Relaxed structures from a DFT study of Si at the coincidence interface of Mo(110) with Ti-terminated TiN(111)

They can include metastable forms and reference structures, such as a clean host or a free molecule. Learned potentials proposed many of the starting structures, and made any amorphous part.

A periodic cell (Mo83N39SiTi52), relaxed in r2SCAN with the first 40 atoms held:
175
Lattice="7.2762 2.5725 0 -1.819 12.8626 0 1.4082 1.3979 23.1221" pbc="T T T"
N 3.259 3.461 18.85
N 6.189 3.461 18.849
N 0.016 13.747 18.849
N 1.681 6.017 18.855
N 4.643 6.024 18.851
N 7.595 6.029 18.851
N 3.031 8.578 18.867
N 5.992 8.583 18.862
N 7.358 11.148 18.868
N 1.496 11.155 18.86
N 4.421 11.15 18.865
N 2.935 13.741 18.851
N 5.852 13.734 18.855
Ti 1.846 2.611 20.042
Ti 4.768 2.605 20.049
Ti 3.209 5.189 20.025
Ti 6.176 5.189 20.032
Ti 1.546 7.737 20.031
Ti 4.521 7.745 20.024
Ti 7.502 7.755 20.022
Ti 2.92 10.304 20.05
Ti 5.861 10.306 20.041
Ti -0.001 10.304 20.053
Ti 1.472 12.885 20.053
Ti 4.369 12.88 20.054
Ti 5.852 15.462 20.052
Mo 3.229 3.897 22.427
Mo 5.931 3.897 22.409
Mo 2.426 6.517 22.389
Mo 5.132 6.501 22.402
Mo 7.82 6.482 22.423
Mo 1.534 9.121 22.399
Mo 4.26 9.118 22.399
Mo 6.982 9.105 22.392
Mo 0.562 11.66 22.371
Mo 3.323 11.675 22.378
Mo 6.073 11.687 22.39
Mo -0.437 14.193 22.389
Mo 2.311 14.204 22.375
Mo 5.072 14.217 22.37
Mo 0.952 1.241 1.496
Mo 0.051 3.821 1.53
Mo 2.772 3.819 1.52
Mo 5.498 3.817 1.51
Mo 1.891 6.393 1.513
Mo 4.608 6.394 1.522
Mo 0.977 8.972 1.475
Mo 3.711 8.969 1.488
Mo 6.442 8.965 1.495
Mo 0.049 11.54 1.474
Mo 2.782 11.545 1.467
Mo 5.517 11.545 1.473
Mo 1.862 14.107 1.49
Mo 4.593 14.108 1.476
Mo 1.87 2.534 3.735
Mo 4.596 2.53 3.722
Mo 0.96 5.105 3.733
Mo 3.692 5.104 3.736
Mo 6.418 5.101 3.729
Mo 0.054 7.681 3.716
Mo 2.78 7.68 3.722
Mo 5.508 7.679 3.736
Mo 1.879 10.249 3.711
Mo -0.853 10.251 3.704
Mo 4.605 10.254 3.707
Mo 0.958 12.823 3.711
Mo 3.692 12.823 3.708
Mo 5.503 15.397 3.72
Mo 0.959 8.963 5.943
Mo 0.05 11.538 5.947
Mo 2.779 11.537 5.942
Mo 4.603 14.11 5.95
Mo 0.961 1.249 5.965
Mo 0.049 3.82 5.969
Mo 2.777 3.818 5.964
Mo 5.5 3.832 5.983
Mo 1.866 6.391 5.954
Mo 4.598 6.394 5.964
Mo 3.692 8.959 5.952
Mo 6.416 8.964 5.951
Mo 5.513 11.527 5.955
Mo 1.876 14.111 5.957
Mo 4.589 10.247 8.148
Mo 1.875 10.252 8.144
Mo 1.872 2.527 8.198
Mo 4.611 2.534 8.192
Mo 0.933 5.092 8.183
Mo 3.651 5.117 8.221
Mo 6.416 5.102 8.209
Mo 0.06 7.657 8.196
Mo 2.755 7.676 8.176
Mo 5.483 7.676 8.192
Mo -0.848 10.252 8.156
Mo 0.973 12.83 8.177
Mo 3.703 12.83 8.167
Mo 5.519 15.401 8.188
Mo 1.011 1.274 10.413
Mo 2.774 3.798 10.396
Mo 5.537 3.844 10.413
Si 1.787 6.29 10.414
Mo 4.528 6.361 10.399
Mo 7.304 6.411 10.41
Mo 0.89 8.943 10.398
Mo 3.589 8.902 10.399
Mo 6.332 8.933 10.393
Mo 5.469 11.53 10.38
Mo 0.116 11.578 10.361
Mo 2.803 11.552 10.36
Mo 1.951 14.14 10.398
Mo 4.681 14.146 10.383
Ti 1.811 2.6 12.725
Ti 4.707 2.596 12.727
Ti 0.347 5.18 12.737
Ti 3.268 5.19 12.695
Ti 6.189 5.178 12.726
Ti 1.71 7.739 12.712
Ti 0.046 10.29 12.747
Ti 1.423 12.874 12.734
Ti 4.362 12.869 12.745
Ti 5.787 15.451 12.727
Ti 4.688 7.756 12.753
Ti 3.028 10.297 12.759
Ti 6.009 10.314 12.77
N 3.26 1.738 13.928
N 1.78 4.326 13.916
N 4.694 4.327 13.914
N 7.617 4.317 13.924
N 0.235 6.905 13.905
N 3.188 6.91 13.901
N 6.132 6.903 13.914
N 1.581 9.451 13.916
N 4.546 9.469 13.919
N 0.011 12.018 13.93
N 2.948 12.021 13.929
N 5.898 12.031 13.93
N 4.36 14.595 13.93
Ti 3.225 3.465 15.12
Ti 6.154 3.456 15.125
Ti 1.708 6.05 15.12
Ti 4.64 6.04 15.118
Ti 7.57 6.04 15.128
Ti 0.147 8.604 15.131
Ti 3.093 8.613 15.129
Ti 6.043 8.614 15.134
Ti 1.516 11.171 15.131
Ti 4.468 11.169 15.138
Ti -0.018 13.745 15.123
Ti 2.912 13.739 15.124
Ti 5.85 13.739 15.127
N 1.795 2.599 16.382
N 4.72 2.598 16.384
N 3.199 5.172 16.376
N 6.136 5.172 16.379
N 1.633 7.739 16.386
N 4.584 7.741 16.383
N 7.536 7.743 16.38
N 0.069 10.31 16.396
N 3.011 10.31 16.395
N 5.959 10.313 16.395
N 1.478 12.884 16.392
N 4.409 12.884 16.397
N 5.828 15.459 16.39
Ti 1.749 4.311 17.645
Ti 4.693 4.316 17.648
Ti 3.123 6.874 17.639
Ti 6.076 6.88 17.643
Ti 1.564 9.436 17.646
Ti 4.503 9.438 17.648
Ti 7.449 9.441 17.642
Ti 7.633 4.314 17.654
Ti 0.048 12.02 17.651
Ti 2.975 12.015 17.65
Ti 5.905 12.013 17.651
Ti 1.471 14.602 17.655
Ti 4.398 14.599 17.654

A periodic cell (Mo83N39SiTi52), relaxed in r2SCAN with the first 40 atoms held:
175
Lattice="7.2762 2.5725 0 -1.819 12.8626 0 1.4082 1.3979 23.1221" pbc="T T T"
N 3.259 3.461 18.85
N 6.189 3.461 18.849
N 0.016 13.747 18.849
N 1.681 6.017 18.855
N 4.643 6.024 18.851
N 7.595 6.029 18.851
N 3.031 8.578 18.867
N 5.992 8.583 18.862
N 7.358 11.148 18.868
N 1.496 11.155 18.86
N 4.421 11.15 18.865
N 2.935 13.741 18.851
N 5.852 13.734 18.855
Ti 1.846 2.611 20.042
Ti 4.768 2.605 20.049
Ti 3.209 5.189 20.025
Ti 6.176 5.189 20.032
Ti 1.546 7.737 20.031
Ti 4.521 7.745 20.024
Ti 7.502 7.755 20.022
Ti 2.92 10.304 20.05
Ti 5.861 10.306 20.041
Ti -0.001 10.304 20.053
Ti 1.472 12.885 20.053
Ti 4.369 12.88 20.054
Ti 5.852 15.462 20.052
Mo 3.229 3.897 22.427
Mo 5.931 3.897 22.409
Mo 2.426 6.517 22.389
Mo 5.132 6.501 22.402
Mo 7.82 6.482 22.423
Mo 1.534 9.121 22.399
Mo 4.26 9.118 22.399
Mo 6.982 9.105 22.392
Mo 0.562 11.66 22.371
Mo 3.323 11.675 22.378
Mo 6.073 11.687 22.39
Mo -0.437 14.193 22.389
Mo 2.311 14.204 22.375
Mo 5.072 14.217 22.37
Mo 0.959 1.244 1.501
Mo 0.06 3.824 1.526
Mo 2.781 3.821 1.524
Mo 5.505 3.821 1.506
Mo 1.9 6.395 1.51
Mo 4.619 6.397 1.529
Mo 0.983 8.975 1.478
Mo 3.718 8.972 1.483
Mo 6.45 8.97 1.498
Mo 0.058 11.544 1.468
Mo 2.79 11.547 1.47
Mo 5.524 11.55 1.468
Mo 1.87 14.109 1.487
Mo 4.6 14.112 1.48
Mo 1.889 2.539 3.73
Mo 4.615 2.535 3.73
Mo 0.976 5.113 3.733
Mo 3.708 5.11 3.735
Mo 6.44 5.108 3.737
Mo 0.066 7.683 3.711
Mo 2.791 7.688 3.725
Mo 5.521 7.685 3.725
Mo -0.839 10.257 3.712
Mo 1.889 10.257 3.706
Mo 4.619 10.257 3.71
Mo 0.974 12.829 3.714
Mo 3.707 12.831 3.706
Mo 5.523 15.404 3.715
Mo 0.978 8.977 5.944
Mo 3.711 8.973 5.945
Mo 0.074 11.547 5.948
Mo 2.802 11.549 5.937
Mo 5.528 11.549 5.936
Mo 0.997 1.243 5.983
Mo 0.069 3.827 5.965
Mo 2.799 3.827 5.971
Mo 5.535 3.826 5.971
Mo 1.888 6.401 5.958
Mo 4.618 6.399 5.963
Mo 6.431 8.983 5.966
Mo 1.9 14.121 5.956
Mo 4.628 14.12 5.953
Mo 1.9 10.253 8.144
Mo 1.9 2.539 8.198
Mo 4.642 2.55 8.197
Mo 0.969 5.108 8.193
Mo 3.705 5.111 8.199
Mo 6.443 5.11 8.202
Mo 0.055 7.688 8.15
Mo 2.781 7.684 8.167
Mo 5.516 7.684 8.181
Mo -0.813 10.263 8.172
Mo 4.587 10.28 8.178
Mo 1.038 12.818 8.211
Mo 3.745 12.858 8.152
Mo 5.555 15.407 8.2
Si 2.867 11.637 10.332
Mo 1.036 1.252 10.412
Mo 2.783 3.814 10.409
Mo 5.552 3.827 10.416
Mo 1.822 6.368 10.388
Mo 4.556 6.36 10.387
Mo 7.303 6.373 10.402
Mo 0.958 8.982 10.395
Mo 3.659 8.972 10.386
Mo 6.383 8.952 10.388
Mo 0.179 11.572 10.388
Mo 5.539 11.56 10.378
Mo 4.704 14.128 10.399
Mo 1.969 14.16 10.388
Ti 1.808 2.595 12.727
Ti 4.705 2.587 12.726
Ti 0.341 5.176 12.735
Ti 3.272 5.175 12.728
Ti 6.184 5.171 12.727
Ti 4.663 7.75 12.737
Ti 2.999 10.305 12.699
Ti 1.412 12.869 12.696
Ti 4.361 12.884 12.746
Ti 5.786 15.453 12.732
Ti 1.696 7.744 12.757
Ti 0.023 10.29 12.766
Ti 5.989 10.306 12.764
N 3.254 1.731 13.922
N 1.774 4.326 13.916
N 4.696 4.319 13.921
N 7.613 4.314 13.928
N 0.22 6.9 13.916
N 3.176 6.906 13.909
N 6.115 6.905 13.911
N 1.572 9.464 13.918
N 4.521 9.474 13.911
N 0.007 12.021 13.93
N 2.937 12.023 13.894
N 5.885 12.027 13.94
N 4.36 14.593 13.934
Ti 3.222 3.464 15.129
Ti 6.146 3.456 15.128
Ti 1.701 6.044 15.131
Ti 4.636 6.043 15.127
Ti 7.569 6.039 15.128
Ti 0.133 8.603 15.14
Ti 3.082 8.615 15.126
Ti 6.033 8.613 15.133
Ti 1.518 11.173 15.117
Ti 4.453 11.171 15.124
Ti -0.019 13.744 15.122
Ti 2.906 13.735 15.113
Ti 5.844 13.739 15.136
N 1.791 2.598 16.383
N 4.718 2.595 16.386
N 3.197 5.168 16.381
N 6.134 5.17 16.381
N 1.628 7.742 16.388
N 4.577 7.743 16.382
N 7.526 7.742 16.381
N 0.067 10.312 16.395
N 3.004 10.313 16.39
N 5.951 10.314 16.39
N 1.476 12.883 16.391
N 4.403 12.882 16.392
N 5.826 15.457 16.39
Ti 1.747 4.311 17.647
Ti 3.122 6.874 17.64
Ti 6.074 6.878 17.644
Ti 1.561 9.438 17.648
Ti 4.5 9.438 17.642
Ti 7.447 9.44 17.643
Ti 2.973 12.017 17.647
Ti 5.902 12.011 17.65
Ti 4.691 4.315 17.652
Ti 7.631 4.314 17.653
Ti 0.047 12.02 17.651
Ti 1.47 14.602 17.653
Ti 4.396 14.598 17.654

A periodic cell (Mo83N39SiTi52), relaxed in r2SCAN with the first 40 atoms held:
175
Lattice="7.2762 2.5725 0 -1.819 12.8626 0 1.4082 1.3979 23.1221" pbc="T T T"
N 3.259 3.461 18.85
N 6.189 3.461 18.849
N 0.016 13.747 18.849
N 1.681 6.017 18.855
N 4.643 6.024 18.851
N 7.595 6.029 18.851
N 3.031 8.578 18.867
N 5.992 8.583 18.862
N 7.358 11.148 18.868
N 1.496 11.155 18.86
N 4.421 11.15 18.865
N 2.935 13.741 18.851
N 5.852 13.734 18.855
Ti 1.846 2.611 20.042
Ti 4.768 2.605 20.049
Ti 3.209 5.189 20.025
Ti 6.176 5.189 20.032
Ti 1.546 7.737 20.031
Ti 4.521 7.745 20.024
Ti 7.502 7.755 20.022
Ti 2.92 10.304 20.05
Ti 5.861 10.306 20.041
Ti -0.001 10.304 20.053
Ti 1.472 12.885 20.053
Ti 4.369 12.88 20.054
Ti 5.852 15.462 20.052
Mo 3.229 3.897 22.427
Mo 5.931 3.897 22.409
Mo 2.426 6.517 22.389
Mo 5.132 6.501 22.402
Mo 7.82 6.482 22.423
Mo 1.534 9.121 22.399
Mo 4.26 9.118 22.399
Mo 6.982 9.105 22.392
Mo 0.562 11.66 22.371
Mo 3.323 11.675 22.378
Mo 6.073 11.687 22.39
Mo -0.437 14.193 22.389
Mo 2.311 14.204 22.375
Mo 5.072 14.217 22.37
Mo 0.944 1.242 1.501
Mo 0.045 3.818 1.528
Mo 2.765 3.818 1.523
Mo 5.491 3.814 1.507
Mo 1.882 6.391 1.51
Mo 4.602 6.392 1.528
Mo 0.971 8.971 1.48
Mo 3.705 8.966 1.483
Mo 6.435 8.965 1.499
Mo 0.042 11.54 1.469
Mo 2.776 11.542 1.47
Mo 5.511 11.545 1.47
Mo 1.856 14.103 1.486
Mo 4.586 14.106 1.48
Mo 1.859 2.527 3.728
Mo 4.584 2.532 3.726
Mo 0.949 5.104 3.734
Mo 3.677 5.1 3.73
Mo 6.408 5.104 3.739
Mo 0.042 7.678 3.716
Mo 2.767 7.677 3.731
Mo 5.493 7.677 3.728
Mo -0.863 10.247 3.709
Mo 1.864 10.251 3.704
Mo 4.591 10.251 3.711
Mo 0.948 12.821 3.712
Mo 3.68 12.822 3.705
Mo 5.492 15.393 3.718
Mo 0.944 8.958 5.947
Mo 3.67 8.961 5.947
Mo 6.398 8.961 5.949
Mo 0.034 11.534 5.946
Mo 5.487 11.534 5.942
Mo 0.947 1.245 5.963
Mo 0.028 3.815 5.963
Mo 2.751 3.829 5.984
Mo 5.487 3.819 5.97
Mo 1.851 6.392 5.96
Mo 4.577 6.389 5.965
Mo 2.767 11.526 5.955
Mo 1.857 14.107 5.955
Mo 4.583 14.107 5.952
Mo 1.846 10.246 8.143
Mo 1.856 2.529 8.198
Mo 4.585 2.533 8.197
Mo 0.891 5.114 8.216
Mo 3.656 5.101 8.209
Mo 6.389 5.093 8.199
Mo 0.003 7.673 8.17
Mo 2.727 7.674 8.181
Mo 5.451 7.661 8.179
Mo 4.593 10.227 8.185
Mo -0.867 10.253 8.15
Mo 0.951 12.831 8.175
Mo 3.677 12.826 8.164
Mo 5.498 15.398 8.187
Mo 0.995 1.265 10.408
Mo 2.745 3.83 10.411
Mo 5.504 3.833 10.416
Mo 1.75 6.356 10.396
Mo 4.522 6.394 10.403
Mo 7.263 6.359 10.388
Mo 0.844 8.914 10.405
Mo 3.567 8.936 10.392
Si 6.282 8.863 10.413
Mo 2.753 11.55 10.36
Mo 5.43 11.527 10.383
Mo 0.085 11.561 10.361
Mo 1.923 14.14 10.399
Mo 4.656 14.147 10.377
Ti 1.81 2.598 12.726
Ti 4.705 2.591 12.726
Ti 0.355 5.187 12.695
Ti 3.284 5.179 12.728
Ti 6.188 5.175 12.725
Ti 4.693 7.748 12.741
Ti 6.035 10.301 12.718
Ti 1.43 12.871 12.736
Ti 4.372 12.865 12.74
Ti 5.787 15.448 12.729
Ti 1.749 7.755 12.768
Ti 0.062 10.292 12.758
Ti 3.051 10.303 12.76
N 3.26 1.735 13.929
N 1.778 4.33 13.911
N 4.703 4.321 13.922
N 7.621 4.314 13.926
N 0.252 6.907 13.9
N 3.203 6.903 13.914
N 6.134 6.901 13.913
N 1.595 9.466 13.924
N 4.564 9.471 13.909
N 0.018 12.018 13.93
N 2.959 12.024 13.928
N 5.909 12.017 13.919
N 4.364 14.59 13.93
Ti 3.232 3.46 15.126
Ti 6.154 3.457 15.124
Ti 1.708 6.039 15.119
Ti 4.645 6.042 15.13
Ti 7.579 6.04 15.121
Ti 0.151 8.606 15.131
Ti 3.107 8.613 15.137
Ti 6.052 8.621 15.122
Ti 1.527 11.165 15.133
Ti 4.48 11.173 15.128
Ti -0.014 13.74 15.123
Ti 2.918 13.739 15.124
Ti 5.855 13.74 15.127
N 1.795 2.598 16.382
N 4.723 2.597 16.388
N 3.203 5.171 16.379
N 6.143 5.17 16.38
N 1.64 7.74 16.386
N 4.593 7.742 16.382
N 7.537 7.743 16.377
N 0.073 10.309 16.395
N 3.017 10.312 16.397
N 5.965 10.31 16.389
N 1.482 12.884 16.394
N 4.413 12.882 16.394
N 5.83 15.457 16.39
Ti 1.75 4.313 17.644
Ti 3.126 6.875 17.642
Ti 6.077 6.879 17.641
Ti 4.506 9.438 17.643
Ti 7.451 9.441 17.64
Ti 5.908 12.01 17.648
Ti 4.696 4.313 17.652
Ti 7.635 4.313 17.654
Ti 1.565 9.439 17.65
Ti 0.05 12.019 17.651
Ti 2.977 12.016 17.651
Ti 1.471 14.603 17.655
Ti 4.399 14.597 17.652

A periodic cell (Mo83N39SiTi52), relaxed in r2SCAN with the first 40 atoms held:
175
Lattice="7.2762 2.5725 0 -1.819 12.8626 0 1.4082 1.3979 23.1221" pbc="T T T"
N 3.259 3.461 18.85
N 6.189 3.461 18.849
N 0.016 13.747 18.849
N 1.681 6.017 18.855
N 4.643 6.024 18.851
N 7.595 6.029 18.851
N 3.031 8.578 18.867
N 5.992 8.583 18.862
N 7.358 11.148 18.868
N 1.496 11.155 18.86
N 4.421 11.15 18.865
N 2.935 13.741 18.851
N 5.852 13.734 18.855
Ti 1.846 2.611 20.042
Ti 4.768 2.605 20.049
Ti 3.209 5.189 20.025
Ti 6.176 5.189 20.032
Ti 1.546 7.737 20.031
Ti 4.521 7.745 20.024
Ti 7.502 7.755 20.022
Ti 2.92 10.304 20.05
Ti 5.861 10.306 20.041
Ti -0.001 10.304 20.053
Ti 1.472 12.885 20.053
Ti 4.369 12.88 20.054
Ti 5.852 15.462 20.052
Mo 3.229 3.897 22.427
Mo 5.931 3.897 22.409
Mo 2.426 6.517 22.389
Mo 5.132 6.501 22.402
Mo 7.82 6.482 22.423
Mo 1.534 9.121 22.399
Mo 4.26 9.118 22.399
Mo 6.982 9.105 22.392
Mo 0.562 11.66 22.371
Mo 3.323 11.675 22.378
Mo 6.073 11.687 22.39
Mo -0.437 14.193 22.389
Mo 2.311 14.204 22.375
Mo 5.072 14.217 22.37
Mo 0.949 1.244 1.497
Mo 0.05 3.821 1.531
Mo 2.769 3.822 1.518
Mo 5.495 3.818 1.51
Mo 1.888 6.395 1.517
Mo 4.607 6.396 1.523
Mo 0.974 8.973 1.475
Mo 3.709 8.971 1.486
Mo 6.44 8.967 1.494
Mo 0.046 11.542 1.471
Mo 2.779 11.547 1.466
Mo 5.514 11.547 1.473
Mo 1.86 14.107 1.489
Mo 4.592 14.111 1.473
Mo 1.87 2.533 3.735
Mo 4.597 2.539 3.72
Mo 0.958 5.111 3.731
Mo 3.691 5.108 3.736
Mo 6.42 5.111 3.732
Mo 0.046 7.686 3.72
Mo 2.774 7.684 3.721
Mo 5.502 7.685 3.729
Mo -0.859 10.255 3.704
Mo 1.872 10.255 3.706
Mo 4.597 10.254 3.705
Mo 0.956 12.829 3.71
Mo 3.686 12.828 3.714
Mo 5.501 15.4 3.719
Mo 0.953 8.971 5.942
Mo 0.046 11.545 5.939
Mo 2.772 11.545 5.936
Mo 5.495 11.547 5.943
Mo 0.959 1.256 5.959
Mo 0.041 3.825 5.968
Mo 2.776 3.825 5.969
Mo 5.513 3.812 5.985
Mo 1.863 6.398 5.96
Mo 4.589 6.398 5.962
Mo 3.674 8.982 5.963
Mo 6.409 8.972 5.954
Mo 1.87 14.117 5.957
Mo 4.594 14.116 5.951
Mo -0.864 10.249 8.146
Mo 4.571 10.258 8.148
Mo 1.872 2.544 8.198
Mo 4.604 2.542 8.201
Mo 0.937 5.11 8.195
Mo 3.674 5.108 8.199
Mo 6.406 5.108 8.196
Mo 0.021 7.683 8.159
Mo 2.75 7.685 8.173
Mo 5.478 7.681 8.186
Mo 1.828 10.279 8.181
Mo 3.695 12.833 8.178
Mo 0.978 12.855 8.155
Mo 5.543 15.386 8.216
Si 0.092 11.64 10.335
Mo 0.99 1.285 10.394
Mo 2.755 3.812 10.412
Mo 5.511 3.811 10.413
Mo 1.786 6.354 10.383
Mo 4.523 6.364 10.394
Mo 7.268 6.374 10.401
Mo 6.334 8.944 10.392
Mo 0.892 8.982 10.39
Mo 3.62 8.962 10.397
Mo 2.777 11.564 10.373
Mo 5.479 11.567 10.381
Mo 1.912 14.111 10.407
Mo 4.672 14.141 10.392
Ti 1.807 2.587 12.723
Ti 4.706 2.591 12.728
Ti 0.351 5.172 12.732
Ti 3.275 5.171 12.728
Ti 6.183 5.168 12.726
Ti 1.716 7.744 12.746
Ti 4.681 7.743 12.743
Ti 0.061 10.299 12.7
Ti 1.442 12.883 12.742
Ti 5.785 15.443 12.699
Ti 3.043 10.295 12.773
Ti 6.019 10.306 12.76
Ti 4.371 12.864 12.754
N 3.266 1.73 13.93
N 1.779 4.321 13.917
N 4.699 4.316 13.924
N 7.617 4.306 13.919
N 0.237 6.901 13.912
N 3.184 6.902 13.91
N 6.128 6.898 13.914
N 1.582 9.465 13.92
N 4.553 9.465 13.924
N 0.014 12.018 13.894
N 2.957 12.024 13.939
N 5.914 12.03 13.92
N 4.366 14.593 13.927
Ti 3.226 3.456 15.127
Ti 6.156 3.455 15.122
Ti 1.707 6.041 15.13
Ti 4.643 6.039 15.13
Ti 7.575 6.035 15.13
Ti 0.146 8.609 15.128
Ti 3.098 8.607 15.139
Ti 6.043 8.614 15.134
Ti 1.521 11.168 15.123
Ti 4.473 11.171 15.138
Ti -0.015 13.735 15.113
Ti 2.92 13.738 15.133
Ti 5.867 13.743 15.114
N 1.794 2.594 16.383
N 4.723 2.595 16.387
N 3.201 5.167 16.38
N 6.139 5.168 16.381
N 1.634 7.74 16.387
N 4.585 7.739 16.385
N 7.534 7.738 16.382
N 0.071 10.312 16.392
N 3.014 10.313 16.393
N 5.963 10.313 16.392
N 1.479 12.883 16.39
N 4.416 12.885 16.393
N 5.83 15.456 16.389
Ti 1.749 4.311 17.649
Ti 4.694 4.312 17.65
Ti 3.124 6.872 17.643
Ti 6.076 6.878 17.643
Ti 1.564 9.438 17.644
Ti 4.505 9.437 17.646
Ti 7.451 9.44 17.642
Ti 0.049 12.021 17.649
Ti 5.906 12.014 17.648
Ti 7.634 4.313 17.652
Ti 2.976 12.015 17.651
Ti 1.47 14.602 17.655
Ti 4.4 14.597 17.652

A periodic cell (Mo83N39SiTi52), relaxed in r2SCAN with the first 40 atoms held:
175
Lattice="7.2762 2.5725 0 -1.819 12.8626 0 1.4082 1.3979 23.1221" pbc="T T T"
N 3.259 3.461 18.85
N 6.189 3.461 18.849
N 0.016 13.747 18.849
N 1.681 6.017 18.855
N 4.643 6.024 18.851
N 7.595 6.029 18.851
N 3.031 8.578 18.867
N 5.992 8.583 18.862
N 7.358 11.148 18.868
N 1.496 11.155 18.86
N 4.421 11.15 18.865
N 2.935 13.741 18.851
N 5.852 13.734 18.855
Ti 1.846 2.611 20.042
Ti 4.768 2.605 20.049
Ti 3.209 5.189 20.025
Ti 6.176 5.189 20.032
Ti 1.546 7.737 20.031
Ti 4.521 7.745 20.024
Ti 7.502 7.755 20.022
Ti 2.92 10.304 20.05
Ti 5.861 10.306 20.041
Ti -0.001 10.304 20.053
Ti 1.472 12.885 20.053
Ti 4.369 12.88 20.054
Ti 5.852 15.462 20.052
Mo 3.229 3.897 22.427
Mo 5.931 3.897 22.409
Mo 2.426 6.517 22.389
Mo 5.132 6.501 22.402
Mo 7.82 6.482 22.423
Mo 1.534 9.121 22.399
Mo 4.26 9.118 22.399
Mo 6.982 9.105 22.392
Mo 0.562 11.66 22.371
Mo 3.323 11.675 22.378
Mo 6.073 11.687 22.39
Mo -0.437 14.193 22.389
Mo 2.311 14.204 22.375
Mo 5.072 14.217 22.37
Mo 0.957 1.243 1.499
Mo 0.056 3.822 1.525
Mo 2.777 3.821 1.523
Mo 5.503 3.817 1.508
Mo 1.898 6.392 1.51
Mo 4.617 6.395 1.525
Mo 0.982 8.972 1.478
Mo 3.716 8.97 1.483
Mo 6.448 8.968 1.5
Mo 0.054 11.541 1.469
Mo 2.788 11.544 1.473
Mo 5.523 11.548 1.469
Mo 1.869 14.105 1.485
Mo 4.598 14.111 1.48
Mo 1.88 2.53 3.725
Mo 4.606 2.536 3.729
Mo 0.973 5.107 3.74
Mo 3.702 5.104 3.735
Mo 6.432 5.104 3.734
Mo 0.066 7.683 3.711
Mo 2.791 7.682 3.721
Mo 5.52 7.68 3.727
Mo -0.842 10.251 3.706
Mo 1.888 10.253 3.705
Mo 4.617 10.25 3.715
Mo 0.967 12.825 3.713
Mo 3.701 12.823 3.705
Mo 5.514 15.394 3.715
Mo 3.705 8.963 5.945
Mo 0.069 11.54 5.944
Mo 2.792 11.54 5.943
Mo 5.524 11.537 5.942
Mo 0.974 1.261 5.977
Mo 0.069 3.822 5.966
Mo 2.796 3.821 5.97
Mo 5.525 3.819 5.962
Mo 1.883 6.393 5.955
Mo 4.611 6.392 5.956
Mo 0.983 8.954 5.957
Mo 6.437 8.96 5.956
Mo 1.89 14.113 5.957
Mo 4.62 14.113 5.952
Mo 1.895 10.251 8.15
Mo 4.613 10.252 8.143
Mo 1.898 2.531 8.205
Mo 4.626 2.532 8.194
Mo 0.964 5.103 8.2
Mo 3.691 5.094 8.184
Mo 6.412 5.119 8.223
Mo 0.055 7.676 8.159
Mo 2.804 7.659 8.206
Mo 5.511 7.678 8.177
Mo -0.825 10.257 8.156
Mo 0.993 12.831 8.178
Mo 3.723 12.83 8.168
Mo 5.543 15.401 8.185
Mo 1.048 1.285 10.412
Mo 5.563 3.811 10.402
Mo 2.816 3.859 10.417
Si 4.572 6.298 10.41
Mo 1.819 6.361 10.396
Mo 7.311 6.368 10.403
Mo 0.917 8.938 10.398
Mo 3.637 8.93 10.4
Mo 6.333 8.888 10.389
Mo 5.514 11.535 10.376
Mo 0.143 11.575 10.367
Mo 2.836 11.574 10.356
Mo 1.967 14.148 10.404
Mo 4.709 14.148 10.383
Ti 1.812 2.602 12.726
Ti 4.708 2.599 12.725
Ti 0.344 5.184 12.74
Ti 3.266 5.181 12.736
Ti 6.175 5.19 12.698
Ti 4.656 7.746 12.706
Ti 1.421 12.876 12.732
Ti 4.354 12.87 12.741
Ti 5.787 15.455 12.728
Ti 1.685 7.755 12.777
Ti 0.034 10.296 12.754
Ti 3.01 10.294 12.75
Ti 5.999 10.305 12.755
N 3.255 1.741 13.926
N 1.779 4.329 13.916
N 4.697 4.323 13.919
N 7.609 4.323 13.918
N 0.22 6.9 13.916
N 3.176 6.91 13.901
N 6.118 6.912 13.902
N 1.569 9.467 13.931
N 4.535 9.458 13.91
N 0.007 12.023 13.931
N 2.942 12.021 13.928
N 5.888 12.025 13.928
N 4.359 14.597 13.929
Ti 3.219 3.464 15.127
Ti 6.146 3.462 15.12
Ti 1.703 6.043 15.13
Ti 4.638 6.05 15.119
Ti 7.57 6.04 15.118
Ti 0.135 8.603 15.143
Ti 3.09 8.608 15.131
Ti 6.034 8.618 15.127
Ti 1.511 11.169 15.13
Ti 4.457 11.175 15.134
Ti -0.018 13.742 15.124
Ti 2.909 13.743 15.122
Ti 5.843 13.741 15.126
N 1.79 2.6 16.381
N 4.721 2.599 16.385
N 3.199 5.172 16.379
N 6.134 5.174 16.376
N 1.628 7.741 16.392
N 4.579 7.74 16.382
N 7.528 7.742 16.381
N 0.064 10.313 16.398
N 3.006 10.311 16.395
N 5.952 10.311 16.394
N 1.476 12.886 16.393
N 4.405 12.883 16.395
N 5.825 15.46 16.387
Ti 1.747 4.312 17.647
Ti 4.692 4.314 17.649
Ti 3.12 6.875 17.641
Ti 6.072 6.878 17.641
Ti 4.502 9.437 17.645
Ti 7.446 9.441 17.646
Ti 5.903 12.011 17.65
Ti 7.631 4.316 17.651
Ti 1.562 9.439 17.65
Ti 0.046 12.022 17.652
Ti 2.973 12.016 17.651
Ti 1.469 14.604 17.654
Ti 4.398 14.597 17.653
